Relaxed structures from a DFT study of the reaction O-H* + SiH2(NHtBu)2 → O-SiH(NHtBu)2* + H2 (first ligand exchange) on amorphous SiO2 with 4.1 OH per nm²

They can include metastable forms, forms that only their symmetry keeps from distorting, and reference structures, such as a clean host or a free molecule. Many lattices were held, and may come from another functional. Learned potentials proposed many of the starting structures, and made any amorphous part.

A slab (8 C, 32 H, 2 N, 60 O and 30 Si atoms), relaxed in r2SCAN+rVV10 with the first 34 atoms held:
132
Lattice="12.0481 0 0 -0.1842 12.0409 0 0 0 30" pbc="T T F"
H 6.495 8.504 6
H 1.397 2.37 6.221
H 5.891 4.253 6.189
H 11.44 11.547 6.235
O 0.269 11.591 6.618
O 0.771 2.226 6.933
O 8.161 3.645 7.092
H 10.633 4.226 7.212
Si 6.606 3.958 7.436
Si 6.571 8.685 7.449
Si 0.771 0.764 7.654
O 7.192 10.182 7.744
H 2.94 4.14 7.884
Si 9.444 3.98 8.027
O 5.941 2.668 8.148
O 7.549 7.546 8.092
O 5.076 8.57 8.086
O 2.237 0.405 8.21
O 6.488 5.182 8.481
O 9.145 0.083 8.704
O 11.695 0.874 8.784
O 9.067 5.368 8.81
O 3.884 10.753 8.875
O 9.703 2.679 8.951
Si 7.654 6.183 8.968
Si 7.948 10.878 9.001
Si 3.326 0.06 9.346
Si 10.2 1.178 9.301
Si 4.285 9.267 9.312
O 8.806 9.659 9.647
O 2.968 8.441 9.835
O 6.863 11.426 10.101
O 5.329 9.28 10.562
O 2.308 11.819 10.685
Si 3.027 4.303 9.325
O 3.037 5.901 9.44
O 4.47 1.165 9.659
Si 5.367 2.513 9.669
O 4.389 3.748 9.991
O 1.814 3.62 10.159
O 7.323 6.418 10.536
Si 2.861 7.015 10.565
O 6.528 2.615 10.808
O 10.348 1.097 10.903
Si 9.194 9.479 11.221
O 1.416 6.757 11.262
O 11.724 3.288 11.52
O 10.668 10.023 11.533
O 4.14 7.023 11.575
Si 1.29 3.315 11.66
O 9.009 7.96 11.709
Si 7.103 11.492 11.706
O 9.034 3.189 11.754
Si 10.446 2.377 11.901
Si 4.966 8.397 11.91
O 7.964 0.861 12.049
Si 7.609 2.435 12.008
Si 7.663 7.083 11.963
Si 2.005 0.277 12.139
O 8.164 10.354 12.107
O 1.943 1.917 12.205
O 0.329 11.795 12.392
O 6.413 7.995 12.489
O 1.67 4.561 12.673
Si 1.167 6.124 12.739
O 5.853 11.324 12.719
O 3.973 9.244 12.855
Si 11.403 10.605 12.853
O 7.948 6.048 13.166
O 11.699 6.155 13.329
O 2.77 11.609 13.251
O 10.725 1.876 13.399
O 0.195 9.336 13.407
O 7.131 2.776 13.515
O 1.95 7.187 13.7
O 10.359 11.279 13.919
Si 3.373 10.269 13.955
Si 1.158 8.459 14.379
Si 5.956 11.28 14.371
Si 10.336 0.768 14.515
H 8.035 10.453 14.534
H 2.74 1.919 14.572
Si 8.243 6.46 14.725
Si 11.199 6.587 14.837
O 9.709 7.181 14.754
O 6.239 0.733 14.937
O 8.771 1.015 14.854
Si 7.379 1.876 14.875
O 2.283 9.496 14.884
O 7.141 10.272 14.853
O 4.575 10.681 14.936
H 0.95 3.528 15.013
H 7.043 8.342 15.129
H 3.291 4.247 15.258
O 7.115 7.402 15.362
O 0.157 7.734 15.437
C 2.664 1.619 15.62
O 8.337 5.105 15.626
H 1.956 0.789 15.699
O 11.272 0.974 15.805
H 11.883 1.768 15.827
O 11.17 5.278 15.78
H 3.651 1.267 15.933
H 9.237 4.902 15.934
N 0.866 3.238 15.987
H 7.487 3.722 16.074
O 7.205 2.789 16.175
C 3.23 3.94 16.308
C 2.22 2.801 16.47
H 4.228 3.617 16.618
Si 11.962 4.359 16.918
H 2.95 4.813 16.905
H 10.65 2.547 17.51
H 0.7 5.306 17.727
C 2.111 2.378 17.932
N 10.868 3.477 17.855
H 1.371 1.583 18.055
H 3.081 2.008 18.273
H 8.429 4.652 18.339
H 8.328 2.896 18.506
H 1.83 3.215 18.579
C 8.706 3.807 18.976
H 10.521 5.896 19.053
C 10.222 3.742 19.158
H 10.233 1.641 19.7
C 10.723 5.061 19.734
H 8.207 3.931 19.942
H 11.796 5.032 19.937
C 10.577 2.596 20.109
H 11.659 2.536 20.252
H 10.203 5.268 20.672
H 10.102 2.737 21.083

A slab (8 C, 32 H, 2 N, 60 O and 30 Si atoms), relaxed in r2SCAN+rVV10 with the first 34 atoms held:
132
Lattice="12.0481 0 0 -0.1842 12.0409 0 0 0 30" pbc="T T F"
H 6.495 8.504 6
H 1.397 2.37 6.221
H 5.891 4.253 6.189
H 11.44 11.547 6.235
O 0.269 11.591 6.618
O 0.771 2.226 6.933
O 8.161 3.645 7.092
H 10.633 4.226 7.212
Si 6.606 3.958 7.436
Si 6.571 8.685 7.449
Si 0.771 0.764 7.654
O 7.192 10.182 7.744
H 2.94 4.14 7.884
Si 9.444 3.98 8.027
O 5.941 2.668 8.148
O 7.549 7.546 8.092
O 5.076 8.57 8.086
O 2.237 0.405 8.21
O 6.488 5.182 8.481
O 9.145 0.083 8.704
O 11.695 0.874 8.784
O 9.067 5.368 8.81
O 3.884 10.753 8.875
O 9.703 2.679 8.951
Si 7.654 6.183 8.968
Si 7.948 10.878 9.001
Si 3.326 0.06 9.346
Si 10.2 1.178 9.301
Si 4.285 9.267 9.312
O 8.806 9.659 9.647
O 2.968 8.441 9.835
O 6.863 11.426 10.101
O 5.329 9.28 10.562
O 2.308 11.819 10.685
Si 3.023 4.292 9.323
O 3.017 5.888 9.447
O 4.468 1.165 9.659
Si 5.365 2.514 9.667
O 4.39 3.751 9.991
O 1.816 3.567 10.132
O 7.327 6.415 10.539
Si 2.849 7.015 10.561
O 6.527 2.613 10.803
O 10.349 1.102 10.902
O 1.394 6.77 11.242
Si 9.19 9.478 11.221
O 11.727 3.295 11.516
O 10.667 10.014 11.535
Si 1.296 3.306 11.645
O 4.128 7.023 11.572
O 9.027 3.197 11.748
O 9.003 7.962 11.714
Si 7.102 11.496 11.706
Si 10.442 2.392 11.888
Si 4.962 8.393 11.908
O 7.966 0.865 12.047
Si 7.604 2.438 12.005
Si 7.664 7.075 11.971
Si 2.005 0.272 12.144
O 8.162 10.357 12.107
O 1.931 1.911 12.226
O 0.334 11.772 12.396
O 6.405 7.979 12.493
O 1.715 4.568 12.611
Si 1.182 6.117 12.718
O 5.852 11.334 12.721
O 3.974 9.255 12.848
Si 11.396 10.593 12.857
O 7.971 6.046 13.172
O 11.734 6.093 13.345
O 2.767 11.621 13.272
O 10.712 1.882 13.383
O 7.112 2.781 13.507
O 0.156 9.324 13.452
O 1.962 7.204 13.655
O 10.341 11.288 13.904
Si 3.37 10.267 13.956
Si 1.155 8.438 14.38
Si 5.947 11.288 14.374
Si 10.293 0.774 14.479
H 8.02 10.44 14.499
Si 8.294 6.422 14.736
O 8.745 1.029 14.842
O 9.767 7.122 14.784
O 6.216 0.742 14.94
Si 7.35 1.892 14.876
H 2.702 4.611 14.887
Si 11.249 6.497 14.869
O 2.279 9.486 14.876
O 7.135 10.281 14.854
O 4.57 10.679 14.94
H 7.072 8.295 15.142
H 1.118 2.733 15.191
O 7.169 7.362 15.389
O 0.205 7.663 15.448
H 3.487 2.264 15.484
O 8.402 5.055 15.616
O 11.242 0.986 15.743
O 11.17 5.192 15.823
H 11.859 4.474 15.904
H 9.319 4.873 15.899
C 2.586 4.823 15.953
H 7.522 3.723 16.081
H 1.814 5.585 16.088
O 7.191 2.804 16.175
N 0.964 2.993 16.165
H 3.531 5.241 16.311
C 3.394 2.555 16.536
C 2.242 3.548 16.722
H 4.346 2.998 16.838
H 11.582 10.56 16.755
Si 11.987 1.814 16.95
H 3.259 1.645 17.126
H 1.148 10.178 17.383
H 10.931 2.517 17.703
C 0.109 10.372 17.668
H 1.764 0.607 17.762
N 0.78 0.734 17.956
H 11.762 9.469 18.142
H 9.999 12.027 18.105
C 2.033 3.889 18.194
H 1.214 4.605 18.309
H 2.941 4.343 18.597
C 0.027 11.578 18.612
H 1.806 2.999 18.787
C 10.62 11.842 18.988
H 10.208 10.969 19.499
H 1.894 11.135 19.624
H 10.721 0.663 19.655
C 0.841 11.301 19.875
H 0.474 10.407 20.388
H 0.966 0.108 20.561

A slab (8 C, 32 H, 2 N, 60 O and 30 Si atoms), relaxed in r2SCAN+rVV10 with the first 34 atoms held:
132
Lattice="12.0481 0 0 -0.1842 12.0409 0 0 0 30" pbc="T T F"
H 6.495 8.504 6
H 1.397 2.37 6.221
H 5.891 4.253 6.189
H 11.44 11.547 6.236
O 0.269 11.59 6.618
O 0.771 2.226 6.933
O 8.161 3.645 7.092
H 10.634 4.226 7.212
Si 6.606 3.958 7.436
Si 6.571 8.685 7.449
Si 0.771 0.764 7.654
O 7.192 10.182 7.744
H 2.94 4.14 7.884
Si 9.444 3.98 8.027
O 5.941 2.668 8.148
O 7.549 7.546 8.092
O 5.076 8.57 8.086
O 2.237 0.405 8.21
O 6.488 5.182 8.481
O 9.145 0.083 8.704
O 11.695 0.874 8.784
O 9.067 5.368 8.81
O 3.884 10.753 8.875
O 9.703 2.679 8.951
Si 7.654 6.183 8.968
Si 7.948 10.878 9
Si 3.326 0.06 9.346
Si 10.2 1.178 9.301
Si 4.285 9.267 9.312
O 8.806 9.659 9.647
O 2.968 8.441 9.835
O 6.863 11.426 10.101
O 5.329 9.28 10.562
O 2.308 11.819 10.685
Si 3.022 4.291 9.321
O 3.023 5.888 9.439
O 4.469 1.164 9.661
Si 5.364 2.515 9.666
O 4.386 3.748 9.992
O 1.812 3.566 10.124
O 7.33 6.415 10.54
Si 2.85 7.012 10.554
O 6.528 2.622 10.797
O 10.349 1.103 10.903
O 1.391 6.763 11.225
Si 9.186 9.484 11.225
O 11.727 3.294 11.516
Si 1.296 3.304 11.637
O 4.127 7.02 11.569
O 10.658 10.027 11.553
O 9.003 7.966 11.716
Si 7.096 11.498 11.708
O 9.027 3.198 11.754
Si 10.442 2.391 11.891
Si 4.962 8.389 11.906
O 7.959 0.869 12.039
Si 7.6 2.443 12.001
Si 7.667 7.076 11.972
Si 2.004 0.271 12.143
O 8.155 10.359 12.11
O 1.931 1.91 12.223
O 0.335 11.772 12.403
O 6.403 7.974 12.495
O 1.721 4.566 12.6
Si 1.182 6.114 12.702
O 5.847 11.336 12.725
O 3.974 9.251 12.844
Si 11.391 10.601 12.876
O 7.978 6.047 13.173
O 11.738 6.081 13.336
O 2.764 11.619 13.273
O 10.715 1.885 13.388
O 7.094 2.787 13.498
O 0.143 9.325 13.467
O 1.962 7.209 13.63
Si 3.368 10.262 13.95
O 10.361 11.305 13.94
Si 1.154 8.428 14.372
Si 5.936 11.296 14.379
Si 10.278 0.794 14.496
H 8.022 10.495 14.579
Si 8.304 6.417 14.738
O 8.712 1.014 14.804
H 2.612 4.796 14.84
O 9.783 7.103 14.791
O 6.189 0.754 14.937
Si 7.331 1.895 14.865
Si 11.262 6.473 14.865
O 2.275 9.481 14.871
O 7.123 10.296 14.873
O 4.56 10.677 14.941
H 3.508 2.426 15.019
H 1.107 2.785 15.037
H 7.082 8.29 15.142
O 7.186 7.361 15.395
O 0.223 7.635 15.442
O 8.407 5.047 15.613
O 11.142 1.08 15.801
O 11.186 5.159 15.809
H 11.875 4.445 15.881
C 2.581 4.859 15.93
H 9.324 4.855 15.889
N 1.044 2.941 16.043
C 3.512 2.567 16.107
H 7.527 3.722 16.073
O 7.194 2.803 16.168
H 1.796 5.558 16.233
H 3.538 5.27 16.26
H 4.476 3.004 16.38
C 2.359 3.476 16.537
H 3.454 1.587 16.586
H -0.018 10.067 16.592
H 1.981 0.122 16.676
Si 0.221 1.631 16.856
N 1.267 0.38 17.348
H 2.41 10.095 17.461
H 10.779 10.932 17.493
C 11.723 10.388 17.591
H 11.541 2.151 18.023
C 2.306 3.6 18.057
H 11.54 9.492 18.192
C 0.753 11.272 18.226
H 3.236 4.048 18.416
H 1.475 4.24 18.367
C 2.037 10.469 18.42
H 2.199 2.623 18.534
H 2.813 11.091 18.874
H 1.857 9.608 19.069
H 11.562 0.304 19.484
C 0.265 11.789 19.578
H 1.197 0.404 20.03
H 0.085 10.948 20.253

A slab (8 C, 32 H, 2 N, 60 O and 30 Si atoms), relaxed in r2SCAN+rVV10 with the first 34 atoms held:
132
Lattice="12.0481 0 0 -0.1842 12.0409 0 0 0 30" pbc="T T F"
H 6.495 8.504 6
H 1.397 2.37 6.221
H 5.891 4.253 6.189
H 11.44 11.547 6.235
O 0.269 11.591 6.618
O 0.771 2.226 6.933
O 8.161 3.645 7.092
H 10.633 4.226 7.212
Si 6.606 3.958 7.436
Si 6.571 8.685 7.449
Si 0.771 0.764 7.654
O 7.192 10.182 7.744
H 2.94 4.14 7.884
Si 9.444 3.98 8.027
O 5.941 2.668 8.148
O 7.549 7.546 8.092
O 5.076 8.57 8.086
O 2.237 0.405 8.21
O 6.488 5.182 8.481
O 9.145 0.083 8.704
O 11.695 0.874 8.784
O 9.067 5.368 8.81
O 3.884 10.753 8.875
O 9.703 2.679 8.951
Si 7.654 6.183 8.968
Si 7.948 10.878 9.001
Si 3.326 0.06 9.346
Si 10.2 1.178 9.301
Si 4.285 9.267 9.312
O 8.806 9.659 9.647
O 2.968 8.441 9.835
O 6.863 11.426 10.101
O 5.329 9.28 10.562
O 2.308 11.819 10.685
Si 3.02 4.293 9.322
O 3.01 5.889 9.448
O 4.467 1.167 9.66
Si 5.363 2.516 9.666
O 4.388 3.753 9.989
O 1.815 3.565 10.13
O 7.332 6.414 10.541
Si 2.846 7.016 10.562
O 6.525 2.622 10.799
O 10.35 1.102 10.901
O 1.392 6.768 11.248
Si 9.192 9.485 11.224
O 11.728 3.297 11.514
O 10.665 10.024 11.549
Si 1.297 3.303 11.641
O 4.128 7.022 11.571
O 9.027 3.201 11.744
O 9.007 7.967 11.714
Si 7.101 11.499 11.707
Si 10.441 2.394 11.884
Si 4.964 8.391 11.908
O 7.963 0.871 12.038
Si 7.602 2.444 12
Si 7.67 7.079 11.971
Si 2.012 0.271 12.146
O 8.163 10.363 12.109
O 1.932 1.91 12.226
O 0.343 11.769 12.407
O 6.407 7.978 12.491
O 1.716 4.562 12.612
Si 1.185 6.113 12.724
O 5.854 11.337 12.726
O 3.98 9.247 12.854
Si 11.399 10.597 12.872
O 7.981 6.056 13.176
O 2.786 11.617 13.259
O 10.71 1.886 13.379
O 11.745 6.073 13.373
O 7.107 2.789 13.5
O 0.149 9.32 13.466
O 1.965 7.205 13.656
O 10.364 11.301 13.933
Si 3.375 10.267 13.956
Si 1.16 8.436 14.384
Si 5.944 11.299 14.38
Si 10.282 0.792 14.486
H 8.032 10.503 14.573
Si 8.298 6.441 14.74
O 8.722 1.012 14.813
H 2.82 4.629 14.802
O 9.78 7.124 14.795
O 6.198 0.758 14.938
Si 7.342 1.897 14.867
Si 11.258 6.494 14.891
O 2.28 9.489 14.876
O 7.136 10.303 14.871
O 4.572 10.678 14.944
H 1.087 3.114 15.052
H 7.087 8.326 15.133
H 3.632 2.294 15.362
O 7.181 7.393 15.384
H 1.483 0.384 15.538
O 0.221 7.657 15.461
O 8.388 5.077 15.627
O 11.155 1.096 15.79
C 2.672 4.823 15.868
H 9.302 4.889 15.916
O 11.159 5.202 15.864
H 11.829 4.481 15.978
H 1.875 5.561 15.996
N 1.061 2.984 16.067
H 7.527 3.733 16.065
O 7.21 2.81 16.168
Si 0.641 1.303 16.34
H 3.595 5.267 16.251
C 3.514 2.55 16.421
C 2.357 3.533 16.617
H 0.1 10.54 16.632
H 4.457 2.984 16.764
H 3.352 1.624 16.98
H 2.521 11.13 17.239
C -0.147 10.554 17.699
H 10.852 10.844 17.801
N 0.781 0.874 17.971
C 2.17 3.854 18.098
H -0.027 9.533 18.072
H 1.315 4.521 18.242
C 2.224 11.101 18.291
H 3.065 4.354 18.478
C 0.764 11.523 18.461
H 0.355 1.48 18.658
H 2.02 2.946 18.683
H 2.376 10.079 18.65
H 2.882 11.77 18.852
C 0.396 11.51 19.941
H 11.397 11.797 20.083
H 0.534 10.512 20.361
H 1.214 0.164 20.5
